Relaxed surfaces of CdTi4B6 (P-6m2)

Miller indices refer to the conventional cell with roughly a = 3.0 Å, c = 14.5 Å. A slab's termination, or an adsorbate's site, needn't be the most stable one. Unless it was free, the lattice is the bulk crystal's, which may come from another functional.

A (0001) slab (6 B, 1 Cd and 4 Ti atoms), relaxed in r2SCAN with the first 5 atoms held:
11
Lattice="3.0281 0 0 -1.514 2.6224 0 0 0 26.7219" pbc="T T F"
B 1.514 0.874 11.356
B 0 1.748 11.366
Ti 0 0 12.977
B 1.514 0.874 14.599
B 0 1.748 14.599
Cd 0 1.748 7.366
Ti 0 0 9.827
Ti 0 0 16.221
B 1.514 0.874 17.836
B 0 1.748 17.838
Ti 0 0 19.367
